Relaxed structures: P63/mmc Co(0001) on R-3c AlF3(0001)

8 cells of Co(0001) on 2 of AlF3(0001), with [11-20] along [11-20]; the film is strained by −2.8% and −2.8% in the plane and +3.1% along its normal. The learned potential PET-MAD placed the film on the substrate, for up to three pairs of terminations. DFT then relaxed up to 6 Å on each side of the interface, with the rest of the substrate held and the rest of the film rigid, and the same atoms of each slab alone.

The interface (18 Al, 48 Co and 54 F atoms), relaxed in r2SCAN+rVV10:
120
Lattice="-2.3976 4.1527 0 -7.1927 -4.1527 0 0 0 44.8" pbc="T T F"
F -7.158 1.402 6.793
F -2.073 2.295 7.001
F -3.46 0.077 7.39
Al -2.571 1.254 8.177
Al -4.777 -2.737 8.403
F -6.3 -2.504 9.206
F -6.731 -0.065 9.194
F -1.841 0.026 9.318
F -3.912 1.683 9.289
F -3.857 -1.637 9.351
F -1.513 2.45 9.377
Al -7.271 -1.414 10.331
Al -2.357 -1.341 10.356
F -5.776 -1.108 11.343
F -7.67 -2.777 11.41
F -3.347 -0.256 11.395
F -8.133 -0.234 11.377
F -5.297 1.395 11.373
F -3.332 3.034 11.409
Al -9.582 -0.001 12.443
Al -4.805 0.003 12.42
F -6.236 -3.041 13.474
F -4.311 -1.384 13.474
F -6.236 0.273 13.474
F -1.441 0.272 13.474
F -3.839 1.112 13.474
F -1.913 2.768 13.474
Al -4.795 -2.768 14.514
Al -2.398 1.384 14.514
F -5.752 -1.657 15.554
F -7.677 0 15.554
F -2.882 0 15.554
F -5.752 1.657 15.554
F -0.957 1.657 15.554
F -3.354 2.496 15.554
Al -7.193 -1.384 16.594
Al -2.398 -1.384 16.594
F -6.708 -2.768 17.634
F -8.634 -1.112 17.634
F -3.839 -1.112 17.634
F -6.236 -0.272 17.634
F -1.441 -0.272 17.634
F -4.311 1.384 17.634
Al -4.795 0 18.674
Al 0 0 18.674
F -5.28 -1.384 19.714
F -8.149 0.272 19.714
F -3.354 0.272 19.714
F -5.752 1.112 19.714
F -0.956 1.112 19.714
F -2.882 2.768 19.714
Al -2.38 1.373 20.749
Al -4.814 -2.753 20.767
F -3.807 -1.628 21.736
F -6.253 -2.42 21.818
F -1.819 -0.022 21.757
F -3.829 1.608 21.767
F -6.821 0.043 21.876
F -1.479 2.484 21.86
Al -4.739 2.752 22.78
Al -7.263 -1.364 22.917
F -3.3 -0.201 23.688
F -5.357 1.369 23.749
F -5.821 -1.029 23.919
F -3.357 2.956 23.933
F -7.598 -2.774 23.961
F -8.212 -0.353 24.112
Al -4.663 0.015 24.728
Al -0.166 -0.002 25.095
F -1.792 0.294 25.704
F -4.325 -1.312 25.794
F -4.292 1.218 25.883
Co -6.381 -3.446 27.576
Co -5.19 -1.326 27.729
Co -1.593 0.769 27.718
Co -7.565 -1.342 27.772
Co -2.742 2.857 27.832
Co -2.8 -1.29 27.912
Co -6.423 0.733 27.888
Co -4.016 0.822 27.878
Co -6.373 -1.999 29.724
Co -0.39 0.109 29.706
Co -3.994 -1.99 29.783
Co -7.608 0.079 29.753
Co -5.185 0.069 29.785
Co -2.78 0.106 29.782
Co -3.981 2.172 29.825
Co -1.586 2.151 29.774
Co -6.408 -3.385 31.834
Co -7.596 -1.306 31.833
Co -6.405 0.767 31.839
Co -2.8 2.851 31.841
Co -5.212 -1.312 31.853
Co -2.813 -1.307 31.859
Co -4.007 0.766 31.853
Co -1.606 0.767 31.851
Co -6.398 -1.995 33.843
Co -4 -1.995 33.843
Co -7.597 0.081 33.843
Co -5.199 0.082 33.843
Co -2.802 0.081 33.843
Co -0.404 0.081 33.843
Co -4 2.158 33.843
Co -1.603 2.158 33.843
Co -6.398 -3.379 35.906
Co -7.597 -1.303 35.906
Co -5.199 -1.303 35.906
Co -2.802 -1.303 35.906
Co -6.398 0.774 35.906
Co -4.001 0.774 35.906
Co -1.603 0.774 35.906
Co -2.802 2.85 35.906
Co -6.398 -1.995 37.968
Co -4 -1.995 37.968
Co -7.597 0.081 37.968
Co -5.199 0.082 37.968
Co -2.802 0.081 37.968
Co -0.404 0.081 37.968
Co -4 2.158 37.968
Co -1.603 2.158 37.968

The slab of R-3c AlF3(0001) alone (18 Al and 54 F atoms), relaxed in r2SCAN+rVV10:
72
Lattice="-2.3976 4.1527 0 -7.1927 -4.1527 0 0 0 33.6" pbc="T T F"
F -7.158 1.402 7.003
F -2.073 2.295 7.212
F -3.46 0.077 7.601
Al -2.571 1.254 8.388
Al -4.777 -2.737 8.613
F -6.3 -2.504 9.416
F -6.731 -0.065 9.404
F -1.841 0.026 9.529
F -3.912 1.683 9.499
F -3.857 -1.637 9.562
F -1.513 2.45 9.588
Al -7.271 -1.414 10.542
Al -2.357 -1.341 10.567
F -7.67 -2.777 11.62
F -5.776 -1.108 11.553
F -3.347 -0.256 11.606
F -8.133 -0.234 11.588
F -5.297 1.395 11.583
F -3.332 3.034 11.62
Al -4.805 0.003 12.631
Al -9.582 -0.001 12.654
F -6.236 -3.041 13.685
F -4.311 -1.384 13.685
F -6.236 0.273 13.685
F -1.441 0.272 13.685
F -3.839 1.112 13.685
F -1.913 2.768 13.685
Al -4.795 -2.768 14.725
Al -2.398 1.384 14.725
F -5.752 -1.657 15.765
F -7.677 0 15.765
F -2.882 0 15.765
F -5.752 1.657 15.765
F -0.957 1.657 15.765
F -3.354 2.496 15.765
Al -7.193 -1.384 16.805
Al -2.398 -1.384 16.805
F -6.708 -2.768 17.845
F -8.634 -1.112 17.845
F -3.839 -1.112 17.845
F -6.236 -0.272 17.845
F -1.441 -0.272 17.845
F -4.311 1.384 17.845
Al -4.795 0 18.885
Al 0 0 18.885
F -5.28 -1.384 19.924
F -8.149 0.272 19.924
F -3.354 0.272 19.924
F -5.752 1.112 19.924
F -0.956 1.112 19.924
F -2.882 2.768 19.924
Al -4.801 -2.77 20.956
Al -2.389 1.387 20.983
F -6.253 -2.539 22.004
F -3.852 -1.645 21.971
F -6.712 0.002 21.986
F -1.917 -0.011 22.016
F -3.842 1.646 22.014
F -8.609 -1.671 22.069
Al -4.841 2.738 23.04
Al -7.098 -1.364 23.069
F -5.649 -1.097 23.994
F -3.318 -0.332 24.124
F -5.37 1.375 24.068
F -3.347 3.03 24.056
F -7.648 -2.716 24.193
F -8.074 -0.273 24.181
Al -2.396 4.118 24.981
Al -4.667 0.178 25.206
F -3.643 1.26 25.97
F -5.566 -0.551 26.376
F -2.422 4.137 26.587

The strained slab of P63/mmc Co(0001) alone (48 Co atoms), relaxed in r2SCAN+rVV10:
48
Lattice="-2.3976 4.1527 0 -7.1927 -4.1527 0 0 0 24" pbc="T T F"
Co -6.361 -3.357 6.944
Co -7.559 -1.281 6.944
Co -5.162 -1.281 6.944
Co -2.764 -1.281 6.944
Co -6.361 0.795 6.944
Co -3.963 0.795 6.944
Co -1.565 0.795 6.944
Co -2.764 2.872 6.944
Co -6.345 -1.964 8.917
Co -3.948 -1.964 8.917
Co -7.544 0.112 8.917
Co -5.146 0.112 8.917
Co -2.749 0.112 8.917
Co -0.351 0.112 8.917
Co -3.948 2.188 8.917
Co -1.55 2.188 8.917
Co -6.362 -3.358 11.007
Co -7.56 -1.282 11.007
Co -5.163 -1.282 11.007
Co -2.765 -1.282 11.007
Co -6.362 0.795 11.007
Co -3.964 0.795 11.007
Co -1.567 0.795 11.007
Co -2.765 2.871 11.007
Co -6.356 -1.971 13.031
Co -3.958 -1.971 13.031
Co -7.555 0.106 13.031
Co -5.157 0.106 13.031
Co -2.76 0.106 13.031
Co -0.362 0.106 13.031
Co -3.958 2.182 13.031
Co -1.561 2.182 13.031
Co -6.356 -3.355 15.094
Co -7.555 -1.279 15.094
Co -5.157 -1.279 15.094
Co -2.76 -1.278 15.094
Co -6.356 0.798 15.094
Co -3.958 0.798 15.094
Co -1.561 0.798 15.094
Co -2.76 2.874 15.094
Co -6.356 -1.971 17.157
Co -3.958 -1.971 17.157
Co -7.555 0.106 17.157
Co -5.157 0.106 17.157
Co -2.76 0.106 17.157
Co -0.362 0.106 17.157
Co -3.958 2.182 17.157
Co -1.561 2.182 17.157
